Relaxed structures: Pnma SrZnO2(001) on I-42d CuInSe2(101)

4 cells of SrZnO2(001) on 2 of CuInSe2(101), with [100] along [010]; the film is strained by −0.1% and −2.7% in the plane and +1.0% along its normal. The learned potential PET-MAD placed the film on the substrate, for up to three pairs of terminations. DFT then relaxed up to 6 Å on each side of the interface, with the rest of the substrate held and the rest of the film rigid, and the same atoms of each slab alone.

The interface (20 Cu, 20 In, 64 O, 40 Se, 32 Sr and 32 Zn atoms), relaxed in r2SCAN+rVV10:
208
Lattice="5.7861 0 0 0 12.9748 0 0 0 61.44" pbc="T T F"
Se 1.609 2.059 6.794
Se 4.502 8.546 6.794
Cu 0.001 0.68 7.568
Cu 2.894 7.167 7.568
Cu 0.295 3.376 8.163
Cu 3.188 9.863 8.163
Se 1.304 5.729 8.342
Se 4.197 12.217 8.342
In 2.775 1.387 8.986
In 5.669 7.874 8.986
Se 4.431 3.284 9.801
Se 1.538 9.772 9.801
In 2.871 5.309 10.39
In 5.764 11.796 10.39
Se 1.455 0.802 11.192
Se 4.348 7.289 11.192
Cu 0 2.654 11.684
Cu 2.893 9.141 11.684
Se 1.272 4.598 12.332
Se 4.165 11.085 12.332
Cu 2.893 0.055 12.979
Cu 0 6.542 12.979
Se 4.34 1.922 13.47
Se 1.446 8.409 13.47
In 2.893 3.944 14.274
In 0 10.431 14.274
Se 4.514 5.888 14.921
Se 1.621 12.376 14.921
In 0 1.345 15.568
In 2.893 7.833 15.568
Se 1.446 3.368 16.372
Se 4.34 9.855 16.372
Cu 0 5.234 16.863
Cu 2.893 11.721 16.863
Se 4.165 0.691 17.51
Se 1.272 7.178 17.51
Cu 2.893 2.635 18.158
Cu 0 9.123 18.158
Se 4.34 4.502 18.649
Se 1.446 10.989 18.649
In 0 0.037 19.452
In 2.893 6.524 19.452
Se 1.621 1.981 20.1
Se 4.514 8.469 20.1
In 0 3.926 20.747
In 2.893 10.413 20.747
Se 1.446 5.948 21.551
Se 4.34 12.435 21.551
Cu 2.893 1.327 22.042
Cu 0 7.814 22.042
Se 4.165 3.271 22.689
Se 1.272 9.759 22.689
Cu 2.893 5.216 23.337
Cu 0 11.703 23.337
Se 1.446 0.595 23.828
Se 4.34 7.082 23.828
In 0 2.617 24.631
In 2.893 9.104 24.631
Se 1.621 4.561 25.279
Se 4.514 11.049 25.279
In 2.893 0.018 25.926
In 0 6.506 25.926
Se 4.414 2.007 26.732
Se 1.42 8.504 26.73
Cu 3.03 3.915 27.117
Cu 0.011 10.396 27.218
Se 1.26 12.354 27.84
Se 4.175 5.878 27.928
Cu 0.036 1.323 28.592
Cu 2.678 7.709 28.658
Se 4.074 9.698 28.766
Se 1.672 3.118 28.932
In 0.302 5.249 29.6
In 2.848 11.76 29.834
Se 4.639 0.529 30.507
Se 1.384 7.307 30.687
In 5.195 9.038 30.925
In 3.247 2.641 30.974
Se 1.16 10.832 31.559
Se 5.311 4.047 31.722
O 4.291 9.048 32.859
O 2.887 2.58 33.041
O 3.017 5.915 33.14
O 3.195 12.356 33.171
Zn 3.742 10.709 33.8
Zn 3.589 4.281 33.864
Zn 3.689 7.47 33.863
Zn 3.586 1.01 33.959
Sr 0.811 5.868 33.973
Sr 0.781 9.11 34.111
Sr 0.883 12.375 34.077
Sr 0.743 2.64 34.153
O 5.069 1.031 35.228
O 5.019 4.24 35.236
O 5.113 7.465 35.246
O 5.133 10.734 35.24
O 2.193 7.568 35.406
O 2.21 10.67 35.402
O 2.151 1.021 35.5
O 2.108 4.242 35.455
Sr 3.644 5.879 36.634
Sr 3.685 12.341 36.637
Sr 3.632 2.643 36.697
Zn 0.661 4.269 36.722
Zn 0.74 7.485 36.711
Sr 3.705 9.113 36.682
Zn 0.761 10.722 36.718
Zn 0.694 1.01 36.753
O 0.293 2.634 37.746
O 0.319 5.883 37.743
O 0.345 9.11 37.742
O 0.328 12.344 37.729
O 3.308 1.009 38.618
O 3.308 4.253 38.618
O 3.308 7.496 38.618
O 3.308 10.74 38.618
Sr 0.017 1.004 39.665
Zn 2.974 2.631 39.666
Sr 0.017 4.248 39.665
Zn 2.974 5.875 39.666
Sr 0.017 7.492 39.665
Zn 2.974 9.118 39.666
Sr 0.017 10.735 39.665
Zn 2.974 12.362 39.666
O 1.513 2.617 40.946
O 1.513 5.86 40.946
O 1.513 9.104 40.946
O 1.513 12.348 40.946
O 4.406 2.62 41.112
O 4.406 5.864 41.112
O 4.406 9.108 41.112
O 4.406 12.351 41.112
Sr 2.91 1.005 42.393
Zn 0.08 2.63 42.391
Sr 2.91 4.248 42.393
Zn 0.08 5.874 42.391
Sr 2.91 7.492 42.393
Zn 0.08 9.118 42.391
Sr 2.91 10.736 42.393
Zn 0.08 12.361 42.391
O 0.415 1.007 43.439
O 0.415 4.251 43.439
O 0.415 7.495 43.439
O 0.415 10.739 43.439
O 3.207 2.611 44.332
O 3.207 5.855 44.332
O 3.207 9.099 44.332
O 3.207 12.342 44.332
Zn 3.548 0.987 45.38
Sr 0.72 2.616 45.379
Zn 3.548 4.231 45.38
Sr 0.72 5.86 45.379
Zn 3.548 7.474 45.38
Sr 0.72 9.104 45.379
Zn 3.548 10.718 45.38
Sr 0.72 12.347 45.379
O 5.011 1 46.656
O 5.011 4.244 46.656
O 5.011 7.488 46.656
O 5.011 10.732 46.656
O 2.118 0.997 46.83
O 2.118 4.24 46.83
O 2.118 7.484 46.83
O 2.118 10.728 46.83
Zn 0.655 0.988 48.105
Sr 3.613 2.615 48.107
Zn 0.655 4.232 48.105
Sr 3.613 5.859 48.107
Zn 0.655 7.476 48.105
Sr 3.613 9.103 48.107
Zn 0.655 10.72 48.105
Sr 3.613 12.346 48.107
O 0.313 2.613 49.152
O 0.313 5.856 49.152
O 0.313 9.1 49.152
O 0.313 12.344 49.152
O 3.308 0.994 50.022
O 3.308 4.237 50.022
O 3.308 7.481 50.022
O 3.308 10.725 50.022
Zn 2.888 2.614 51.024
Zn 2.888 5.858 51.024
Zn 2.888 9.102 51.024
Zn 2.888 12.345 51.024
Sr 5.691 0.994 51.128
Sr 5.691 4.238 51.128
Sr 5.691 7.481 51.128
Sr 5.691 10.725 51.128
O 1.425 2.615 52.265
O 1.425 5.859 52.265
O 1.425 9.102 52.265
O 1.425 12.346 52.265
O 4.234 2.616 52.596
O 4.234 5.86 52.596
O 4.234 9.104 52.596
O 4.234 12.347 52.596
Sr 2.668 0.993 53.67
Sr 2.668 4.237 53.67
Sr 2.668 7.48 53.67
Sr 2.668 10.724 53.67
Zn 5.705 2.617 53.908
Zn 5.705 5.86 53.908
Zn 5.705 9.104 53.908
Zn 5.705 12.348 53.908
O 0.431 0.995 54.658
O 0.431 4.238 54.658
O 0.431 7.482 54.658
O 0.431 10.726 54.658

The strained slab of Pnma SrZnO2(001) alone (64 O, 32 Sr and 32 Zn atoms), relaxed in r2SCAN+rVV10:
128
Lattice="5.7861 0 0 0 12.9748 0 0 0 34.56" pbc="T T F"
O 3.141 2.627 6.506
O 3.141 5.871 6.506
O 3.141 9.115 6.506
O 3.141 12.359 6.506
Zn 3.675 1.006 7.254
Zn 3.675 4.25 7.254
Zn 3.675 7.493 7.254
Zn 3.675 10.737 7.254
Sr 0.933 2.627 7.495
Sr 0.933 5.871 7.496
Sr 0.933 9.114 7.495
Sr 0.933 12.358 7.496
O 5.156 1.005 8.561
O 5.156 4.249 8.561
O 5.156 7.493 8.561
O 5.156 10.736 8.561
O 2.177 1.006 8.899
O 2.177 4.249 8.899
O 2.177 7.493 8.899
O 2.177 10.737 8.899
Sr 3.7 2.627 10.043
Sr 3.7 5.871 10.043
Sr 3.7 9.115 10.043
Sr 3.7 12.359 10.043
Zn 0.718 1.005 10.144
Zn 0.718 4.248 10.144
Zn 0.718 7.492 10.144
Zn 0.718 10.736 10.144
O 0.28 2.626 11.14
O 0.28 5.87 11.14
O 0.28 9.114 11.14
O 0.28 12.357 11.14
O 3.285 1.007 12.012
O 3.285 4.251 12.012
O 3.285 7.495 12.012
O 3.285 10.738 12.012
Sr 5.78 1.003 13.058
Zn 2.95 2.63 13.059
Sr 5.78 4.246 13.058
Zn 2.95 5.873 13.059
Sr 5.78 7.49 13.058
Zn 2.95 9.117 13.059
Sr 5.78 10.734 13.058
Zn 2.95 12.361 13.059
O 1.49 2.615 14.339
O 1.49 5.859 14.339
O 1.49 9.103 14.339
O 1.49 12.346 14.339
O 4.383 2.619 14.506
O 4.383 5.862 14.506
O 4.383 9.106 14.506
O 4.383 12.35 14.506
Sr 2.886 1.003 15.786
Zn 0.057 2.629 15.784
Sr 2.886 4.247 15.786
Zn 0.057 5.872 15.784
Sr 2.886 7.491 15.786
Zn 0.057 9.116 15.784
Sr 2.886 10.734 15.786
Zn 0.057 12.36 15.784
O 0.392 1.006 16.832
O 0.392 4.25 16.832
O 0.392 7.493 16.832
O 0.392 10.737 16.832
O 3.183 2.61 17.725
O 3.183 5.854 17.725
O 3.183 9.097 17.725
O 3.183 12.341 17.725
Zn 3.525 0.985 18.773
Sr 0.697 2.615 18.772
Zn 3.525 4.229 18.773
Sr 0.697 5.859 18.772
Zn 3.525 7.473 18.773
Sr 0.697 9.102 18.772
Zn 3.525 10.716 18.773
Sr 0.697 12.346 18.772
O 4.987 0.999 20.049
O 4.987 4.243 20.049
O 4.987 7.487 20.049
O 4.987 10.73 20.049
O 2.095 0.995 20.224
O 2.095 4.239 20.224
O 2.095 7.483 20.224
O 2.095 10.726 20.224
Zn 0.632 0.987 21.498
Sr 3.59 2.614 21.501
Zn 0.632 4.231 21.498
Sr 3.59 5.857 21.501
Zn 0.632 7.474 21.498
Sr 3.59 9.101 21.501
Zn 0.632 10.718 21.498
Sr 3.59 12.345 21.501
O 0.289 2.611 22.545
O 0.289 5.855 22.545
O 0.289 9.099 22.545
O 0.289 12.342 22.545
O 3.285 0.992 23.415
O 3.285 4.236 23.415
O 3.285 7.479 23.415
O 3.285 10.723 23.415
Zn 2.865 2.613 24.418
Zn 2.865 5.857 24.418
Zn 2.865 9.1 24.418
Zn 2.865 12.344 24.418
Sr 5.668 0.993 24.521
Sr 5.668 4.236 24.521
Sr 5.668 7.48 24.521
Sr 5.668 10.724 24.521
O 1.402 2.614 25.658
O 1.402 5.857 25.658
O 1.402 9.101 25.658
O 1.402 12.345 25.658
O 4.21 2.615 25.989
O 4.21 5.858 25.989
O 4.21 9.102 25.989
O 4.21 12.346 25.989
Sr 2.645 0.992 27.063
Sr 2.645 4.235 27.063
Sr 2.645 7.479 27.063
Sr 2.645 10.723 27.063
Zn 5.682 2.615 27.302
Zn 5.682 5.859 27.302
Zn 5.682 9.103 27.302
Zn 5.682 12.346 27.302
O 0.408 0.993 28.051
O 0.408 4.237 28.051
O 0.408 7.481 28.051
O 0.408 10.724 28.051

The interface (20 Cu, 20 In, 64 O, 40 Se, 32 Sr and 32 Zn atoms), relaxed in r2SCAN+rVV10:
208
Lattice="5.7861 0 0 0 12.9748 0 0 0 61.44" pbc="T T F"
Se 1.385 5.8 6.772
Se 4.278 12.288 6.772
Se 4.601 3.359 7.94
Se 1.708 9.846 7.94
In 3.33 1.174 8.148
In 0.437 7.661 8.148
In 2.916 5.156 8.714
In 0.023 11.643 8.714
Se 1.32 0.78 9.675
Se 4.214 7.267 9.675
Cu 5.642 2.715 9.997
Cu 2.749 9.202 9.997
Se 1.292 4.567 10.71
Se 4.185 11.055 10.71
Cu 2.911 0.029 11.339
Cu 0.018 6.517 11.339
Se 4.328 1.921 11.866
Se 1.435 8.408 11.866
In 2.893 3.944 12.661
In 0 10.431 12.661
Se 4.514 5.888 13.308
Se 1.621 12.376 13.308
In 0 1.345 13.956
In 2.893 7.833 13.956
Se 1.446 3.368 14.759
Se 4.34 9.855 14.759
Cu 0 5.234 15.25
Cu 2.893 11.721 15.25
Se 4.165 0.691 15.898
Se 1.272 7.178 15.898
Cu 2.893 2.635 16.545
Cu 0 9.123 16.545
Se 4.34 4.502 17.036
Se 1.446 10.989 17.036
In 0 0.037 17.84
In 2.893 6.524 17.84
Se 1.621 1.981 18.487
Se 4.514 8.469 18.487
In 0 3.926 19.134
In 2.893 10.413 19.134
Se 1.446 5.948 19.938
Se 4.34 12.435 19.938
Cu 2.893 1.327 20.429
Cu 0 7.814 20.429
Se 4.165 3.271 21.076
Se 1.272 9.759 21.076
Cu 2.893 5.216 21.724
Cu 0 11.703 21.724
Se 1.446 0.595 22.215
Se 4.34 7.082 22.215
In 0 2.617 23.019
In 2.893 9.104 23.019
Se 1.621 4.561 23.666
Se 4.514 11.049 23.666
In 2.893 0.018 24.313
In 0 6.506 24.313
Se 4.34 2.041 25.117
Se 1.446 8.528 25.117
Cu 2.893 3.907 25.608
Cu 0 10.395 25.608
Se 4.165 5.851 26.255
Se 1.272 12.339 26.255
Cu 5.76 1.269 26.912
Cu 2.888 7.798 26.903
Se 1.44 3.142 27.352
Se 4.316 9.659 27.403
In 0.038 5.183 28.138
In 2.91 11.716 28.212
Se 1.519 7.192 28.799
Se 4.619 0.628 28.932
In 2.977 2.594 29.369
In 5.645 9.108 29.59
Se 4.387 4.622 30.24
Se 1.219 11.299 30.164
Cu 3.117 6.619 30.395
Cu 5.732 0.302 31.04
Cu 0.086 3.213 31.345
Se 1.908 1.76 31.522
Cu 2.027 9.585 31.487
Se 4.034 8.413 31.565
O 5.442 12.909 32.987
O 0.802 6.427 33.073
O 0.888 9.723 33.115
O 5.393 3.239 33.259
Zn 0.209 8.057 33.813
Zn 0.165 4.913 33.941
Zn 0.211 11.317 33.891
Zn 0.123 1.543 33.964
Sr 2.999 6.489 34.032
Sr 3.143 12.947 33.965
Sr 3.098 3.228 34.092
Sr 3.051 9.694 34.259
O 4.59 8.079 35.235
O 1.599 1.57 35.316
O 4.471 4.937 35.318
O 4.545 11.311 35.286
O 4.432 1.536 35.36
O 1.63 4.777 35.424
O 1.663 11.428 35.396
O 1.704 8.066 35.499
Zn 3.002 1.58 36.731
Sr 0.082 3.224 36.667
Zn 3.06 4.856 36.743
Sr 0.161 6.465 36.678
Sr 0.181 9.699 36.68
Zn 3.094 11.369 36.733
Sr 0.117 12.949 36.703
Zn 3.151 8.047 36.757
O 3.462 9.718 37.723
O 3.394 3.208 37.752
O 3.458 6.454 37.798
O 3.39 12.956 37.791
O 0.452 1.599 38.637
O 0.452 4.843 38.637
O 0.452 8.087 38.637
O 0.452 11.33 38.637
Sr 3.743 1.595 39.683
Zn 0.786 3.222 39.685
Sr 3.743 4.838 39.683
Zn 0.786 6.465 39.685
Sr 3.743 8.082 39.683
Zn 0.786 9.709 39.685
Sr 3.743 11.326 39.683
Zn 0.786 12.953 39.685
O 2.247 3.207 40.965
O 2.247 6.451 40.965
O 2.247 9.695 40.965
O 2.247 12.938 40.965
O 5.14 3.211 41.131
O 5.14 6.455 41.131
O 5.14 9.698 41.131
O 5.14 12.942 41.131
Sr 0.85 1.595 42.412
Zn 3.68 3.221 42.41
Sr 0.85 4.839 42.412
Zn 3.68 6.464 42.41
Sr 0.85 8.083 42.412
Zn 3.68 9.708 42.41
Sr 0.85 11.326 42.412
Zn 3.68 12.952 42.41
O 3.344 1.598 43.458
O 3.344 4.842 43.458
O 3.344 8.085 43.458
O 3.344 11.329 43.458
O 0.553 3.202 44.35
O 0.553 6.446 44.35
O 0.553 9.689 44.35
O 0.553 12.933 44.35
Zn 0.211 1.577 45.398
Sr 3.04 3.207 45.397
Zn 0.211 4.821 45.398
Sr 3.04 6.451 45.397
Zn 0.211 8.065 45.398
Sr 3.04 9.694 45.397
Zn 0.211 11.308 45.398
Sr 3.04 12.938 45.397
O 4.535 1.591 46.675
O 4.535 4.835 46.675
O 4.535 8.078 46.675
O 4.535 11.322 46.675
O 1.642 1.587 46.849
O 1.642 4.831 46.849
O 1.642 8.075 46.849
O 1.642 11.318 46.849
Zn 3.105 1.579 48.123
Sr 0.147 3.206 48.126
Zn 3.105 4.823 48.123
Sr 0.147 6.449 48.126
Zn 3.105 8.066 48.123
Sr 0.147 9.693 48.126
Zn 3.105 11.31 48.123
Sr 0.147 12.937 48.126
O 3.447 3.203 49.171
O 3.447 6.447 49.171
O 3.447 9.69 49.171
O 3.447 12.934 49.171
O 0.451 1.584 50.04
O 0.451 4.828 50.04
O 0.451 8.071 50.04
O 0.451 11.315 50.04
Zn 0.872 3.205 51.043
Zn 0.872 6.449 51.043
Zn 0.872 9.692 51.043
Zn 0.872 12.936 51.043
Sr 3.855 1.585 51.147
Sr 3.855 4.828 51.147
Sr 3.855 8.072 51.147
Sr 3.855 11.316 51.147
O 2.335 3.206 52.284
O 2.335 6.449 52.284
O 2.335 9.693 52.284
O 2.335 12.937 52.284
O 5.312 3.207 52.614
O 5.312 6.45 52.614
O 5.312 9.694 52.614
O 5.312 12.938 52.614
Sr 1.091 1.584 53.689
Sr 1.091 4.827 53.689
Sr 1.091 8.071 53.689
Sr 1.091 11.315 53.689
Zn 3.841 3.207 53.927
Zn 3.841 6.451 53.927
Zn 3.841 9.695 53.927
Zn 3.841 12.938 53.927
O 3.329 1.585 54.676
O 3.329 4.829 54.676
O 3.329 8.072 54.676
O 3.329 11.316 54.676
